Relaxed structures from a DFT study of Ga on Al's site at the threading screw (c-type) dislocation in AlN (P63mc)

They can include metastable forms and reference structures, such as a clean host or a free molecule. Learned potentials proposed many of the starting structures, and made any amorphous part.

The defect in the dipole's cell (Al335GaN336, charge -1, net moment 1 μB), relaxed in r2SCAN:
672
Lattice="17.0646 -18.8737 2.4891 20.2065 18.8737 -2.4891 0 0 9.9566" pbc="T T T"
N 26.647 11.682 -1.414
N 17.38 11.673 -1.318
N 15.846 14.331 -1.297
N 20.464 11.691 -1.196
N 23.557 11.693 -1.23
N 18.916 14.404 -1.083
Al 14.23 9.897 -1.017
N 22.014 14.402 -1.037
Al 26.672 9.877 -0.873
Al 15.8 7.227 -0.82
Al 25.116 7.188 -0.753
Al 17.352 9.886 -0.758
Al 15.796 12.547 -0.809
N 20.458 17.106 -0.778
Al 23.563 9.886 -0.688
Al 25.122 12.576 -0.669
Al 17.346 4.506 -0.555
Al 18.9 7.191 -0.645
Al 22.009 7.187 -0.622
Al 20.455 9.886 -0.648
Al 18.901 12.585 -0.611
Al 22.011 12.583 -0.565
Al 20.453 4.496 -0.469
Al 23.571 4.488 -0.531
Al 17.338 15.273 -0.49
Al 20.456 15.276 -0.373
Al 18.901 1.81 -0.234
Al 22.014 1.804 -0.232
N 34.377 1.812 -0.238
N 4.916 4.508 -0.102
N 31.191 1.85 0.029
Al 1.804 0.884 0.101
Al 4.901 0.884 0.098
N 7.981 4.618 0.101
Al 14.115 -0.92 0.201
Al 35.958 0.881 0.151
N 9.335 2.079 0.179
N 32.838 4.519 0.211
Al 26.548 -0.951 0.261
Al 7.943 0.929 0.257
Al 32.77 0.9 0.279
N 9.598 7.211 0.405
Al 15.767 -3.579 0.495
Al 25.073 -3.598 0.513
Al 6.455 3.598 0.487
N 11.157 9.9 0.547
N 11.069 -4.502 0.604
Al 29.633 -1.476 0.647
N 11.158 4.509 0.592
N 29.771 -4.508 0.67
Al 11.064 1.504 0.677
N 29.708 4.51 0.667
Al 12.666 -3.528 0.827
Al 7.98 6.354 0.811
N 12.709 7.21 0.764
Al 26.599 -6.345 0.889
Al 28.063 -3.763 0.931
Al 31.312 3.536 0.898
Al 9.449 3.777 0.887
N 28.186 7.195 0.874
N 14.259 9.908 0.885
N 12.872 1.966 1.041
N 26.634 9.878 1.026
N 7.983 -4.487 1.062
N 31.46 -1.933 1.091
N 26.599 4.508 1.098
N 14.28 4.558 1.1
N 15.816 7.215 1.081
N 25.076 7.195 1.144
N 17.364 9.9 1.141
N 15.815 12.605 1.084
Al 11.133 -6.287 1.182
N 9.566 -1.737 1.23
N 28.142 1.805 1.205
Al 11.118 6.311 1.171
N 23.542 9.897 1.212
N 25.096 12.595 1.233
Al 9.574 -8.994 1.319
Al 29.737 -6.284 1.278
N 17.342 4.476 1.345
Al 29.78 6.28 1.276
N 18.9 7.183 1.255
N 21.992 7.185 1.279
Al 12.674 9.008 1.321
N 20.453 9.894 1.252
N 18.913 12.605 1.288
N 22.004 12.601 1.335
N 4.908 -4.477 1.354
N 20.438 4.474 1.432
N 23.534 4.477 1.371
N 17.372 15.314 1.402
Al 9.568 -3.619 1.517
N 6.435 -1.775 1.536
N 25.056 1.775 1.547
Al 28.223 8.978 1.465
Al 14.222 11.706 1.481
N 20.463 15.302 1.525
Al 8.019 -6.303 1.555
Al 31.323 -3.642 1.633
N 15.765 1.751 1.581
Al 28.187 3.644 1.551
Al 12.703 3.686 1.562
Al 26.655 6.303 1.629
Al 14.235 6.35 1.579
Al 15.786 9.014 1.627
N 3.358 -1.771 1.68
N 34.397 -1.749 1.664
N 18.874 1.77 1.667
N 21.977 1.77 1.669
Al 25.105 8.983 1.718
Al 26.656 11.649 1.669
Al 17.333 6.3 1.815
Al 18.894 8.99 1.804
Al 22.002 8.987 1.836
Al 17.342 11.693 1.758
Al 23.558 11.682 1.848
Al 15.77 14.405 1.752
Al 6.473 -3.611 1.923
Al 15.77 3.61 1.916
Al 25.104 3.605 1.944
Al 20.444 6.292 1.911
Al 23.552 6.291 1.855
Al 20.45 11.685 1.88
N 17.294 -0.929 1.99
N 20.409 -0.924 1.975
N 23.5 -0.933 2.002
N 1.801 0.924 2.001
N 4.905 0.93 2.004
N 35.951 0.931 2.046
Al 18.893 14.382 1.995
Al 22.009 14.376 2.04
Al 3.362 -3.602 2.086
N 14.09 -0.975 2.121
N 26.519 -0.95 2.115
Al 29.367 0.848 2.1
N 7.949 0.942 2.122
Al 18.882 3.601 2.073
Al 21.993 3.598 2.081
Al 7.886 -0.885 2.231
Al 10.672 -0.713 2.209
Al 14.134 0.949 2.19
Al 26.535 0.877 2.221
N 32.744 0.971 2.196
N 18.87 -14.376 2.339
N 18.865 -3.612 2.258
N 21.977 -3.616 2.272
Al 32.739 -0.955 2.297
Al 4.897 -0.911 2.345
N 29.434 -0.864 2.299
Al 17.313 0.911 2.335
Al 23.526 0.907 2.342
Al 20.459 17.069 2.292
N 15.748 -14.373 2.432
N 20.425 -6.297 2.438
N 15.749 -3.617 2.39
N 25.087 -3.629 2.418
Al 1.802 -0.91 2.389
Al 35.952 -0.91 2.394
Al 20.427 0.91 2.363
N 10.975 1.003 2.439
N 6.474 3.622 2.393
N 17.316 -11.688 2.519
N 20.426 -11.68 2.489
N 18.872 -8.99 2.522
N 17.316 -6.299 2.493
N 23.539 -6.307 2.533
N 23.522 -11.646 2.608
N 15.767 -9 2.635
N 21.978 -8.98 2.554
N 14.204 -11.673 2.695
N 25.099 -8.994 2.736
N 14.208 -6.338 2.693
N 12.637 -3.68 2.732
Al 15.738 -1.767 2.729
Al 18.862 -1.781 2.662
Al 21.963 -1.784 2.674
Al 3.353 1.781 2.684
N 9.553 3.7 2.747
N 8.025 6.329 2.711
N 26.646 -6.321 2.787
N 28.182 -3.675 2.787
Al 25.037 -1.789 2.789
Al 6.436 1.787 2.781
Al 34.384 1.761 2.799
N 31.299 3.697 2.797
Al 17.317 -15.296 2.884
Al 20.422 -15.295 2.863
N 12.644 -8.991 2.888
Al 20.424 -4.479 2.911
Al 14.208 -15.299 3.049
Al 18.875 -12.598 3.038
N 11.079 -11.675 2.994
Al 17.325 -4.479 2.967
Al 23.527 -4.486 2.994
Al 4.907 4.486 2.973
Al 15.773 -12.599 3.139
Al 21.97 -12.586 3.085
Al 17.333 -9.9 3.147
Al 20.426 -9.888 3.11
Al 18.879 -7.185 3.072
Al 21.974 -7.177 3.098
N 11.086 -6.302 3.083
Al 28.121 -1.805 3.063
Al 9.493 1.855 3.051
N 11.159 6.283 3.071
Al 23.514 -9.868 3.226
N 9.535 -8.989 3.218
Al 15.79 -7.206 3.196
N 29.782 -6.259 3.18
Al 14.242 -4.539 3.178
Al 7.977 4.527 3.232
N 29.735 6.3 3.177
N 12.711 8.979 3.222
Al 14.231 -9.892 3.328
Al 25.072 -7.192 3.277
Al 26.612 -4.505 3.277
Al 12.726 -1.958 3.32
Al 32.894 4.535 3.259
Al 12.672 -12.586 3.381
N 9.427 -3.724 3.386
Al 31.382 1.962 3.375
N 28.052 3.748 3.425
N 28.193 8.99 3.365
N 14.269 11.682 3.379
Al 26.635 -9.868 3.477
Al 12.68 -7.204 3.48
N 7.96 -6.33 3.456
N 31.334 -3.51 3.532
N 12.67 3.528 3.459
N 14.249 6.277 3.473
N 26.601 6.339 3.531
Al 9.566 7.2 3.476
N 15.809 8.981 3.525
Al 11.123 -9.899 3.624
Al 28.191 -7.169 3.585
N 25.081 8.998 3.618
Al 11.126 9.9 3.625
N 26.639 11.67 3.57
N 15.865 14.372 3.638
Al 11.103 -4.516 3.67
N 29.611 1.458 3.745
Al 11.075 4.504 3.69
Al 29.744 4.492 3.736
N 17.347 6.271 3.714
N 18.909 8.975 3.704
N 21.999 8.984 3.738
N 17.379 11.675 3.653
N 23.554 11.699 3.749
Al 9.569 -7.212 3.84
Al 29.724 -4.447 3.764
N 6.434 -3.576 3.833
N 10.965 -1.37 3.804
N 15.784 3.565 3.807
N 20.443 6.273 3.811
N 23.531 6.28 3.757
N 20.464 11.689 3.781
N 25.062 3.58 3.855
Al 12.664 7.199 3.853
Al 28.216 7.196 3.943
N 18.93 14.392 3.897
N 22.022 14.402 3.941
N 3.348 -3.573 3.986
N 18.882 3.574 3.972
N 21.976 3.573 3.981
Al 14.227 9.895 3.963
N 7.908 -0.867 4.078
N 14.124 0.868 4.104
N 26.539 0.87 4.073
Al 26.664 9.873 4.109
Al 15.802 12.57 4.144
Al 7.971 -4.597 4.178
Al 9.29 -2.056 4.21
N 4.889 -0.876 4.244
N 32.883 -0.808 4.221
N 17.305 0.878 4.228
N 23.508 0.875 4.242
Al 27.938 2.05 4.213
Al 14.198 4.494 4.154
Al 26.602 4.591 4.225
Al 15.776 7.197 4.158
Al 25.088 7.217 4.23
Al 17.344 9.882 4.216
N 20.499 17.103 4.194
N 1.809 -0.877 4.287
N 35.984 -0.87 4.285
N 20.419 0.88 4.261
Al 12.461 1.771 4.263
Al 18.886 7.188 4.331
Al 20.449 9.885 4.33
Al 23.553 9.895 4.292
Al 25.122 12.58 4.309
Al 4.906 -4.505 4.433
Al 17.313 4.496 4.42
Al 21.994 7.192 4.357
Al 18.904 12.577 4.368
Al 22.011 12.584 4.414
Ga 31.123 -1.63 4.524
Al 20.432 4.496 4.509
Al 23.537 4.5 4.45
Al 17.365 15.265 4.486
N 15.802 -1.823 4.624
N 18.886 -1.811 4.561
N 21.99 -1.814 4.575
N 3.386 1.81 4.584
Al 15.707 1.806 4.601
Al 20.469 15.274 4.601
Al 6.438 -1.809 4.673
N 25.107 -1.818 4.691
Al 34.4 -1.8 4.696
N 6.522 1.81 4.683
Al 18.861 1.808 4.737
Al 25.07 1.802 4.671
N 34.465 1.837 4.696
N 17.315 -15.262 4.784
N 20.428 -15.262 4.763
N 20.437 -4.5 4.811
Al 3.355 -1.809 4.764
Al 21.976 1.806 4.751
N 14.196 -15.257 4.944
N 18.878 -12.579 4.938
N 17.329 -4.507 4.866
N 23.557 -4.507 4.897
N 28.239 -1.891 4.92
N 9.702 1.858 4.909
N 4.941 4.498 4.876
N 15.763 -12.576 5.039
N 21.987 -12.571 4.986
N 17.329 -9.897 5.047
N 20.435 -9.885 5.011
N 18.882 -7.196 4.972
N 21.992 -7.189 4.999
N 23.542 -9.876 5.125
N 15.788 -7.227 5.094
N 14.266 -4.615 5.074
Al 17.345 -0.881 5.062
Al 20.438 -0.884 5.054
Al 23.543 -0.882 5.088
Al 1.826 0.885 5.079
Al 4.939 0.881 5.087
Al 36.003 0.886 5.12
N 8.059 4.516 5.122
Al 17.309 -17.094 5.191
N 14.212 -9.877 5.227
N 25.106 -7.206 5.174
N 26.677 -4.531 5.167
N 12.914 -2.075 5.153
Al 14.306 -0.925 5.228
Al 26.715 -0.934 5.194
Al 8.132 0.924 5.186
N 31.554 2.047 5.207
N 32.904 4.605 5.158
N 12.656 -12.535 5.273
Al 18.888 -3.578 5.337
Al 21.991 -3.58 5.349
Al 32.967 0.921 5.302
Al 18.873 -14.397 5.416
N 26.67 -9.884 5.376
N 12.651 -7.206 5.382
N 9.61 7.196 5.373
Al 15.769 -14.399 5.509
N 11.092 -9.888 5.524
N 28.239 -7.195 5.483
Al 20.434 -6.277 5.517
Al 15.792 -3.595 5.456
Al 25.099 -3.583 5.504
Al 6.48 3.581 5.481
N 11.156 9.882 5.524
Al 17.332 -11.699 5.596
Al 20.426 -11.688 5.567
Al 18.883 -8.987 5.599
Al 21.976 -8.975 5.635
Al 17.341 -6.287 5.567
Al 23.537 -6.279 5.615
N 11.091 -4.504 5.569
Al 29.834 1.354 5.634
N 11.179 4.504 5.583
N 29.732 4.505 5.637
Al 23.513 -11.668 5.696
Al 15.797 -9.004 5.715
N 9.54 -7.201 5.74
N 29.832 -4.482 5.664
Al 11.187 -1.497 5.654
N 12.706 7.193 5.75
Al 14.236 -11.677 5.769
Al 25.081 -8.984 5.815
Al 14.269 -6.35 5.786
Al 28.197 -3.531 5.846
Al 9.581 3.531 5.808
Al 8.019 6.297 5.782
N 28.187 7.206 5.845
Al 26.639 -6.292 5.859
Al 12.8 -3.772 5.862
Al 31.425 3.733 5.932
N 14.262 9.883 5.862
Al 12.679 -8.999 5.965
N 9.38 -1.961 6.022
N 28.024 1.922 6.028
N 14.267 4.489 6.036
N 26.645 9.899 6.009
N 15.854 12.533 6.044
Al 11.123 -11.686 6.079
Al 11.131 -6.305 6.147
N 7.971 -4.552 6.082
N 26.612 4.541 6.128
N 15.81 7.19 6.054
N 25.079 7.208 6.13
N 17.373 9.871 6.115
N 12.684 1.741 6.202
Al 11.115 6.289 6.161
Al 29.777 6.292 6.24
N 18.904 7.176 6.232
N 20.458 9.89 6.231
N 23.546 9.903 6.192
N 25.108 12.607 6.209
Al 9.575 -8.997 6.295
Al 29.742 -6.264 6.258
N 4.909 -4.471 6.332
N 17.343 4.477 6.323
N 21.996 7.183 6.258
Al 12.674 8.992 6.3
N 18.923 12.592 6.27
N 22.012 12.602 6.314
N 20.444 4.472 6.41
N 23.54 4.472 6.35
Al 28.229 8.99 6.443
Al 14.236 11.677 6.447
N 17.386 15.292 6.394
Al 9.548 -3.681 6.542
N 31.536 -1.788 6.498
N 15.814 1.778 6.505
Al 12.681 3.623 6.492
Al 14.23 6.304 6.533
N 20.478 15.301 6.501
Al 8.014 -6.343 6.558
Al 31.356 -3.642 6.618
N 34.524 -1.778 6.595
N 6.488 -1.746 6.569
N 25.106 1.743 6.57
N 18.892 1.772 6.639
Al 28.201 3.641 6.567
Al 26.661 6.328 6.627
Al 15.787 8.992 6.599
Al 26.679 11.683 6.647
N 3.383 -1.767 6.665
N 21.996 1.767 6.653
Al 25.112 8.998 6.7
Al 17.365 11.652 6.737
Al 17.336 6.297 6.793
Al 23.558 6.29 6.834
Al 18.903 8.978 6.783
Al 22.008 8.987 6.815
Al 23.57 11.688 6.826
Al 15.847 14.275 6.762
Al 6.481 -3.605 6.903
Al 15.777 3.613 6.894
Al 25.116 3.594 6.922
Al 20.449 6.288 6.89
Al 20.462 11.681 6.86
N 17.341 -0.928 6.968
N 20.441 -0.924 6.955
N 23.554 -0.934 6.982
N 1.832 0.926 6.98
N 4.951 0.932 6.982
N 36.003 0.932 7.027
Al 18.889 3.602 7.048
Al 18.916 14.372 6.973
Al 22.024 14.378 7.018
N 17.341 -17.058 7.09
Al 3.371 -3.599 7.068
N 26.745 -0.988 7.114
N 14.3 -0.938 7.092
N 8.157 0.978 7.107
Al 22.002 3.596 7.063
N 18.882 -3.612 7.237
N 21.993 -3.616 7.249
Al 8.118 -0.945 7.176
Al 30.274 -0.692 7.2
Al 11.573 0.724 7.182
Al 14.362 0.889 7.202
Al 26.739 0.924 7.174
N 32.954 0.942 7.173
N 18.886 -14.375 7.317
Al 4.941 -0.908 7.328
Al 33.065 -0.89 7.307
Al 17.352 0.913 7.309
Al 20.447 0.91 7.341
Al 23.562 0.905 7.326
Al 20.484 17.065 7.279
N 15.773 -14.362 7.409
N 20.434 -6.3 7.417
N 15.773 -3.62 7.362
N 25.109 -3.629 7.399
N 11.277 -0.993 7.413
Al 1.833 -0.908 7.369
Al 36.026 -0.91 7.375
N 6.496 3.619 7.377
N 17.327 -11.683 7.497
N 20.438 -11.684 7.468
N 18.88 -8.991 7.5
N 21.988 -8.989 7.534
N 17.326 -6.302 7.468
N 23.547 -6.306 7.514
N 29.895 1.024 7.491
N 23.546 -11.678 7.592
N 15.776 -8.991 7.614
Al 18.892 -1.781 7.644
Al 21.995 -1.784 7.65
N 14.224 -11.645 7.669
N 25.102 -9.005 7.711
N 14.224 -6.324 7.687
N 26.656 -6.345 7.749
N 12.695 -3.695 7.721
N 28.226 -3.699 7.745
Al 15.811 -1.784 7.75
Al 25.117 -1.775 7.729
Al 3.382 1.783 7.659
Al 6.509 1.77 7.717
N 9.61 3.683 7.714
N 8.037 6.338 7.674
Al 20.438 -15.296 7.84
Al 34.46 1.789 7.818
N 31.341 3.694 7.799
Al 17.333 -15.293 7.862
N 12.648 -8.981 7.866
Al 17.34 -4.484 7.942
Al 20.437 -4.48 7.889
Al 14.234 -15.279 8.013
Al 18.884 -12.598 8.017
N 11.09 -11.663 7.981
N 11.09 -6.277 8.049
Al 23.539 -4.481 7.975
Al 12.756 -1.849 8.023
Al 4.919 4.479 7.955
Al 15.784 -12.588 8.115
Al 21.982 -12.596 8.066
Al 17.338 -9.896 8.127
Al 20.432 -9.891 8.089
Al 18.886 -7.186 8.05
Al 21.981 -7.182 8.076
Al 31.381 1.847 8.111
N 11.163 6.303 8.062
N 29.74 6.285 8.141
Al 23.525 -9.888 8.202
N 9.54 -8.97 8.197
Al 15.801 -7.2 8.183
Al 25.076 -7.203 8.248
N 29.78 -6.308 8.159
Al 14.271 -4.522 8.205
Al 26.626 -4.535 8.211
Al 8.005 4.54 8.161
N 12.713 8.988 8.2
Al 14.24 -9.875 8.308
Al 28.146 -1.957 8.287
Al 9.521 1.961 8.302
Al 32.916 4.518 8.277
N 28.197 8.98 8.343
Al 12.705 -12.538 8.366
N 9.579 -3.522 8.44
N 12.822 3.727 8.362
N 14.29 6.332 8.434
N 14.267 11.679 8.35
Al 26.635 -9.886 8.452
Al 12.684 -7.192 8.453
N 8 -6.271 8.453
N 31.445 -3.77 8.482
N 28.211 3.536 8.467
N 26.645 6.28 8.521
Al 9.567 7.202 8.459
N 15.82 8.998 8.501
Al 11.126 -9.884 8.604
Al 28.186 -7.193 8.566
Al 11.146 4.518 8.649
N 25.096 8.983 8.597
Al 11.123 9.892 8.604
Al 11.175 -4.498 8.667
Al 29.76 -4.515 8.733
Al 29.809 4.492 8.729
N 17.361 6.28 8.696
N 23.547 6.27 8.733
N 18.916 8.976 8.684
N 22.005 8.981 8.716
Al 9.586 -7.192 8.831
N 6.465 -3.561 8.794
N 29.897 -1.377 8.778
N 11.283 1.375 8.782
N 15.816 3.579 8.804
N 25.096 3.56 8.813
N 20.455 6.272 8.79
Al 12.68 7.213 8.82
N 18.905 3.574 8.948
Al 28.232 7.184 8.932
N 3.367 -3.572 8.966
N 14.341 0.87 9.05
N 21.999 3.571 8.961
Al 8.052 -4.488 9.136
N 8.127 -0.864 9.09
N 26.731 0.855 9.086
Al 31.581 -2.047 9.221
Al 9.791 -1.766 9.249
N 4.945 -0.875 9.221
N 32.993 -0.86 9.151
N 17.363 0.879 9.209
N 20.449 0.88 9.24
N 23.561 0.873 9.219
Al 28.386 1.77 9.237
Al 12.959 2.059 9.185
Al 26.683 4.486 9.172
Al 14.279 4.599 9.152
N 1.831 -0.879 9.268
N 36.013 -0.878 9.275
Al 4.937 -4.493 9.408
N 18.857 -1.809 9.544
N 21.964 -1.816 9.547
Al 6.544 -1.802 9.589
N 25.037 -1.838 9.619
N 3.356 1.812 9.558
N 6.444 1.826 9.613
Al 15.814 1.812 9.641
Al 25.168 1.793 9.601
N 20.442 -15.261 9.74
Al 3.391 -1.806 9.735
N 15.723 -1.808 9.651
Al 34.455 -1.809 9.727
N 17.33 -15.258 9.763
N 17.303 -4.499 9.845
N 20.421 -4.5 9.789
N 14.221 -15.248 9.918
N 18.88 -12.576 9.917
N 23.531 -4.514 9.874
N 12.543 -1.856 9.881
N 15.768 -12.568 10.016
N 21.99 -12.577 9.966
N 17.322 -9.886 10.027
N 20.431 -9.885 9.99
N 18.871 -7.191 9.951
N 21.98 -7.193 9.975
Al 20.419 -0.884 10.032
N 23.534 -9.884 10.099
N 15.763 -7.197 10.08
N 25.081 -7.234 10.147
N 26.595 -4.628 10.107
N 14.187 -4.515 10.096
N 27.919 -2.109 10.104
Al 17.308 -0.879 10.052
Al 23.51 -0.887 10.056
Al 17.341 -17.089 10.173
N 14.209 -9.873 10.207
N 12.666 -12.546 10.265
Al 18.871 -3.577 10.315
Al 21.975 -3.58 10.328
Al 18.884 -14.394 10.395
N 26.665 -9.888 10.355
N 12.636 -7.196 10.351
Al 15.783 -14.388 10.486
Al 20.428 -11.689 10.545
N 11.092 -9.886 10.502
N 28.222 -7.208 10.47
Al 17.328 -6.278 10.55
Al 20.426 -6.276 10.495
Al 17.333 -11.691 10.575
Al 18.879 -8.983 10.578
Al 21.972 -8.978 10.611
Al 23.525 -6.287 10.589
Al 23.517 -11.673 10.666
Al 15.786 -8.987 10.694
N 9.543 -7.194 10.727
Al 14.24 -11.674 10.754
Al 25.069 -9 10.792
Al 14.228 -6.295 10.758
Al 12.676 -8.988 10.944
Al 11.125 -11.687 11.052
N 17.308 -17.063 12.074
